Relaxed structures: Fdd2 PdF4(100) on P41212 SiO2(101)

3 cells of PdF4(100) on 2 of SiO2(101), with [010] along [1-1-1]; the film is strained by +4.1% and +1.8% in the plane and −2.5% along its normal. The learned potential PET-MAD placed the film on the substrate, for up to three pairs of terminations. DFT then relaxed up to 6 Å on each side of the interface, with the rest of the substrate held and the rest of the film rigid, and the same atoms of each slab alone.

The interface (120 F, 80 O, 30 Pd and 40 Si atoms), relaxed in r2SCAN+rVV10:
270
Lattice="4.9536 8.4577 0 -4.9536 8.4577 0 0 0 57.6" pbc="T T F"
O -1.046 5.023 7.254
O -1.047 13.48 7.254
O -1.033 7.579 8.408
O 3.921 7.579 8.408
Si -0.746 5.911 8.47
Si -0.746 14.369 8.47
O 0.823 5.942 9.01
O 0.823 14.4 9.01
O -0.398 1.629 9.22
O -2.837 9.314 9.22
O 2.117 9.314 9.22
O -0.398 10.087 9.22
Si 1.109 2.041 9.327
Si 1.109 10.499 9.327
Si -1.317 8.712 9.456
Si 3.637 8.712 9.456
O 1.571 3.469 9.672
O 1.571 11.927 9.672
O -1.627 5.465 9.831
O -1.627 13.923 9.831
Si 1.78 5.123 9.964
Si 1.78 13.581 9.964
O -1.165 8.297 10.998
O 3.789 8.297 10.998
O 1.321 5.317 11.489
O 1.321 13.775 11.489
Si -0.966 8.776 12.536
Si 3.987 8.776 12.536
O -1.3 10.358 12.538
O 3.653 10.358 12.538
Si 0.964 4.868 12.978
O -4.385 8.535 12.967
O 0.569 8.535 12.967
Si 0.964 13.326 12.978
O -0.569 4.381 13.071
O -0.569 12.838 13.071
O 1.908 3.646 13.444
O 1.908 12.104 13.444
Si -1.513 3.158 13.537
O -1.908 7.95 13.548
O 3.046 7.95 13.548
Si -1.513 11.616 13.537
O 1.174 6.131 13.957
Si -3.441 7.708 13.982
Si 1.512 7.708 13.982
O 1.174 14.589 13.957
O -1.174 2.687 15.042
O -1.174 11.144 15.042
O -3.651 8.242 15.488
O 1.303 8.242 15.488
Si -0.964 3.22 16.549
Si -0.964 11.678 16.549
O -1.302 4.797 16.573
O -1.303 13.255 16.573
O 0.569 2.978 16.982
Si -3.989 7.77 16.993
Si 0.964 7.77 16.993
O 0.569 11.436 16.982
O -0.569 7.282 17.086
O -0.569 15.74 17.086
O -3.046 6.547 17.459
O 1.908 6.547 17.459
Si -1.513 6.06 17.552
Si 3.441 6.06 17.552
O -1.908 10.851 17.563
O 3.046 10.851 17.563
O -3.779 9.033 17.972
O 1.174 9.033 17.972
Si -3.441 10.61 17.997
Si 1.512 10.61 17.997
O -1.174 5.588 19.057
O -1.174 14.046 19.057
O 1.302 2.685 19.503
O 1.303 11.143 19.503
Si -0.964 6.121 20.564
O -1.302 7.698 20.588
O 3.651 7.698 20.588
Si -0.964 14.579 20.564
Si 0.964 2.213 21.008
O 0.569 5.88 20.997
Si 0.964 10.671 21.008
O 0.569 14.337 20.997
O -0.569 1.726 21.101
O -0.569 10.183 21.101
O -3.046 9.449 21.474
O 1.908 9.449 21.474
O -1.908 5.295 21.578
O 3.046 5.295 21.578
Si -1.513 8.961 21.567
Si 3.441 8.961 21.567
O 1.175 3.483 21.971
Si 1.507 5.061 22.039
O 1.169 11.944 21.979
Si 1.515 13.523 22.033
O 3.844 8.413 23.024
O -1.208 8.478 23.066
O 1.263 5.586 23.533
O 1.362 14.056 23.551
O -1.128 2.085 24.451
O -1.736 10.625 24.475
Si 3.933 8.932 24.555
Si -1.192 9.094 24.567
O -0.529 12.98 24.948
Si 1.012 13.423 25.005
O -0.585 4.557 25.127
Si 0.878 5.242 25.082
O 0.328 9.093 25.081
O -4.575 8.491 25.203
O 1.93 12.155 25.348
O 2.771 8.258 25.4
Si -1.474 3.271 25.492
O -2.085 8.171 25.529
Si -1.59 11.888 25.483
O 1.954 4.172 25.635
O 0.844 6.625 25.89
Si 1.287 8.179 26.016
Si -3.509 7.778 26.169
O 1.245 14.579 26.154
F -1.01 11.288 26.815
F -1.273 2.65 26.918
O 1.218 8.841 27.487
F -0.066 4.702 27.744
F -1.541 6.721 27.761
O -3.698 8.064 27.755
F 3.74 8.055 28.129
F -2.659 12.104 28.274
F 1.868 6.329 28.413
Pd -3.155 6.37 28.62
Pd 2.143 8.197 29.069
F -2.615 4.664 29.241
Pd 1.096 4.699 29.185
F 0.023 14.442 29.642
F 0.133 3.026 29.672
F 2.702 9.957 29.812
F -0.121 11.76 29.837
F 0.247 8.475 29.891
F 0.231 0.468 30.108
F -0.31 5.75 30.157
F -2.468 7.38 30.159
F 2.455 4.701 30.592
F 2.902 7.447 30.609
Pd -0.537 13.125 31.005
Pd -0.588 1.81 31.057
Pd -0.696 7.361 31.16
F 1.152 13.12 31.755
F 0.924 2.036 32.093
F -1.432 3.36 32.111
F -1.374 8.98 32.105
F 0.823 7.391 32.212
F 0.897 4.704 32.316
F -3.995 7.505 32.319
F 0.968 10.304 32.289
F -1.264 11.81 32.282
F -1.276 14.481 32.311
F -1.54 6.135 32.413
F 3.631 9.063 32.392
Pd -0.544 10.267 33.347
Pd -0.606 4.619 33.372
Pd -0.552 15.908 33.371
F 0.038 3.257 34.444
F -2.311 4.597 34.379
F 2.643 7.416 34.379
F 0.038 8.895 34.444
F -2.311 10.235 34.379
F 0.038 14.534 34.444
F 0.167 0.368 34.533
F 2.518 4.671 34.471
F 0.167 6.007 34.533
F -2.436 7.49 34.471
F 2.518 10.309 34.471
F 0.167 11.645 34.533
Pd 1.919 6.036 35.562
Pd -3.034 8.855 35.562
Pd 1.919 11.674 35.562
F 1.077 1.906 36.621
F -1.533 3.194 36.646
F 3.421 6.013 36.646
F 1.077 7.545 36.621
F -1.533 8.833 36.646
F 1.077 13.183 36.621
F 1.081 4.731 36.732
F -1.53 6.013 36.713
F -3.873 7.551 36.732
F 3.423 8.832 36.713
F 1.081 10.37 36.732
F -1.53 11.651 36.713
Pd -3.034 6.035 37.788
Pd 1.92 8.854 37.788
Pd -3.034 11.673 37.788
F 0.166 3.187 38.813
F 0.166 8.826 38.813
F 0.166 14.464 38.813
F 0.041 0.442 38.905
F -2.439 4.666 38.878
F 0.041 6.08 38.905
F 2.515 7.486 38.878
F -2.438 10.305 38.878
F 0.041 11.719 38.905
F 2.643 4.597 38.967
F -2.31 7.416 38.967
F 2.643 10.236 38.967
Pd -0.558 1.807 39.996
Pd -0.558 7.445 39.996
Pd -0.558 13.084 39.996
F 0.944 1.785 41.08
F -1.4 3.316 41.055
F 0.946 4.603 41.147
F 3.554 6.135 41.055
F -4.007 7.423 41.147
F 0.944 7.423 41.08
F -1.4 8.954 41.055
F 0.946 10.242 41.147
F 0.944 13.062 41.08
F -1.396 6.141 41.166
F 3.558 8.96 41.166
F -1.396 11.779 41.166
Pd -0.557 4.625 42.222
Pd -0.557 10.263 42.222
Pd -0.557 15.902 42.222
F -2.311 4.597 43.247
F 2.643 7.416 43.247
F -2.311 10.235 43.247
F 0.038 3.257 43.312
F 2.518 4.671 43.339
F -2.436 7.49 43.339
F 0.038 8.895 43.312
F 2.518 10.309 43.339
F 0.038 14.534 43.312
F 0.167 0.368 43.4
F 0.167 6.007 43.4
F 0.167 11.645 43.4
Pd 1.919 6.036 44.43
Pd -3.034 8.855 44.43
Pd 1.919 11.674 44.43
F 1.099 1.896 45.511
F -1.524 3.268 45.481
F 3.43 6.087 45.481
F 1.099 7.535 45.511
F -1.524 8.906 45.481
F 1.099 13.173 45.511
F 1.082 4.727 45.601
F -3.872 7.547 45.601
F 1.082 10.366 45.601
F -1.478 6.09 45.699
F 3.476 8.909 45.699
F -1.478 11.728 45.699
Pd -3.044 6.049 46.681
Pd 1.91 8.868 46.681
Pd -3.044 11.688 46.681
F 0.137 3.258 47.616
F 0.137 8.897 47.616
F 0.137 14.535 47.616
F 2.584 4.632 47.848
F -2.402 4.713 47.788
F -2.37 7.452 47.848
F 2.552 7.533 47.788
F 2.584 10.271 47.848
F -2.402 10.352 47.788
F 0.092 0.546 48.166
F 0.092 6.184 48.166
F 0.092 11.822 48.166
Pd -0.685 2.018 48.944
Pd -0.685 7.656 48.944
Pd -0.685 13.294 48.944
F 0.714 2.411 50.07
F 0.714 8.049 50.07
F 0.714 13.688 50.07
F -1.553 6.707 50.266
F 3.401 9.527 50.266
F -1.553 12.346 50.266

The strained slab of Fdd2 PdF4(100) alone (120 F and 30 Pd atoms), relaxed in r2SCAN+rVV10:
150
Lattice="4.9536 8.4577 0 -4.9536 8.4577 0 0 0 36" pbc="T T F"
F 0.716 2.844 6.714
F 0.678 8.366 6.732
F 2.949 9.733 6.925
F -0.211 15.817 6.865
F -1.988 12.682 6.989
F -2.836 8.568 7.19
F -3.005 5.932 7.48
Pd 1.604 3.684 8.088
Pd 1.6 9.237 8.063
Pd -3.861 7.402 8.177
F 2.387 7.729 8.737
F -2.536 10.659 8.782
F -0.072 0.532 8.979
F -0.097 6.153 9.129
F -0.022 11.89 9.1
F -0.059 3.311 9.17
F -0.054 8.933 9.182
F -0.239 14.66 9.165
F 2.519 10.377 9.432
F 2.477 4.77 9.504
F -2.5 7.552 9.635
Pd -0.634 1.832 10.281
Pd -0.641 7.476 10.315
Pd -0.651 13.16 10.299
F 1.001 13.192 11.146
F 0.984 1.828 11.187
F 1.001 7.467 11.182
F -1.401 3.259 11.434
F 3.56 8.908 11.442
F -1.407 8.952 11.445
F 0.939 4.663 11.506
F -1.385 6.098 11.486
F 3.506 6.12 11.474
F -4.042 7.503 11.494
F 0.943 10.319 11.504
F -1.356 11.746 11.461
Pd -0.564 4.622 12.571
Pd -0.561 10.27 12.572
Pd -0.577 15.905 12.577
F -2.306 4.599 13.585
F 2.647 7.419 13.585
F -2.306 10.238 13.585
F 0.171 0.371 13.738
F 0.043 3.259 13.65
F 2.522 4.673 13.677
F 0.171 6.009 13.738
F -2.431 7.493 13.677
F 0.043 8.898 13.65
F 2.522 10.312 13.677
F 0.171 11.648 13.738
F 0.043 14.536 13.65
Pd 1.924 6.038 14.767
Pd -3.03 8.858 14.767
Pd 1.924 11.677 14.767
F 1.082 1.909 15.826
F 1.082 7.547 15.826
F 1.082 13.186 15.826
F -1.528 3.197 15.851
F 1.086 4.734 15.938
F -1.526 6.016 15.918
F 3.425 6.016 15.851
F -3.868 7.553 15.938
F -1.528 8.835 15.851
F 3.428 8.835 15.918
F 1.086 10.372 15.938
F -1.526 11.654 15.918
Pd -3.029 6.037 16.994
Pd 1.925 8.856 16.994
Pd -3.029 11.675 16.994
F 0.17 3.19 18.018
F 0.17 8.828 18.018
F 0.17 14.467 18.018
F 0.045 0.445 18.111
F -2.434 4.669 18.084
F 0.046 6.083 18.111
F 2.52 7.488 18.084
F -2.434 10.307 18.084
F 0.045 11.722 18.111
F 2.648 4.6 18.172
F -2.306 7.419 18.172
F 2.648 10.238 18.172
Pd -0.553 1.81 19.201
Pd -0.553 7.448 19.201
Pd -0.553 13.086 19.201
F 0.949 1.787 20.285
F -1.395 3.318 20.26
F 3.558 6.138 20.26
F 0.949 7.426 20.285
F -1.395 8.957 20.26
F 0.949 13.064 20.285
F 0.951 4.606 20.352
F -1.391 6.143 20.372
F -4.003 7.425 20.352
F 3.562 8.963 20.372
F 0.951 10.244 20.352
F -1.391 11.782 20.372
Pd -0.552 4.627 21.428
Pd -0.552 10.266 21.428
Pd -0.552 15.904 21.428
F 0.043 3.259 22.518
F -2.306 4.599 22.452
F 2.522 4.673 22.545
F 2.647 7.419 22.452
F -2.431 7.493 22.545
F 0.043 8.898 22.518
F -2.306 10.238 22.452
F 2.522 10.312 22.545
F 0.043 14.536 22.518
F 0.171 0.371 22.606
F 0.171 6.009 22.606
F 0.171 11.648 22.606
Pd 1.924 6.038 23.635
Pd -3.03 8.858 23.635
Pd 1.924 11.677 23.635
F 1.104 1.899 24.716
F -1.519 3.27 24.687
F 3.434 6.089 24.687
F 1.104 7.537 24.716
F -1.519 8.909 24.687
F 1.104 13.176 24.716
F 1.086 4.73 24.806
F -3.867 7.549 24.806
F 1.086 10.368 24.806
F -1.473 6.093 24.904
F 3.481 8.912 24.904
F -1.473 11.731 24.904
Pd -3.039 6.052 25.887
Pd 1.914 8.871 25.887
Pd -3.039 11.69 25.887
F 0.142 3.261 26.822
F 0.142 8.899 26.822
F 0.142 14.538 26.822
F -2.397 4.716 26.994
F 2.556 7.535 26.994
F -2.397 10.354 26.994
F 2.589 4.635 27.054
F -2.365 7.454 27.054
F 2.589 10.273 27.054
F 0.097 0.548 27.372
F 0.097 6.187 27.372
F 0.097 11.825 27.372
Pd -0.681 2.02 28.15
Pd -0.68 7.659 28.15
Pd -0.681 13.297 28.15
F 0.718 2.413 29.276
F 0.718 8.052 29.276
F 0.718 13.69 29.276
F -1.549 6.71 29.472
F 3.405 9.529 29.472
F -1.549 12.349 29.472
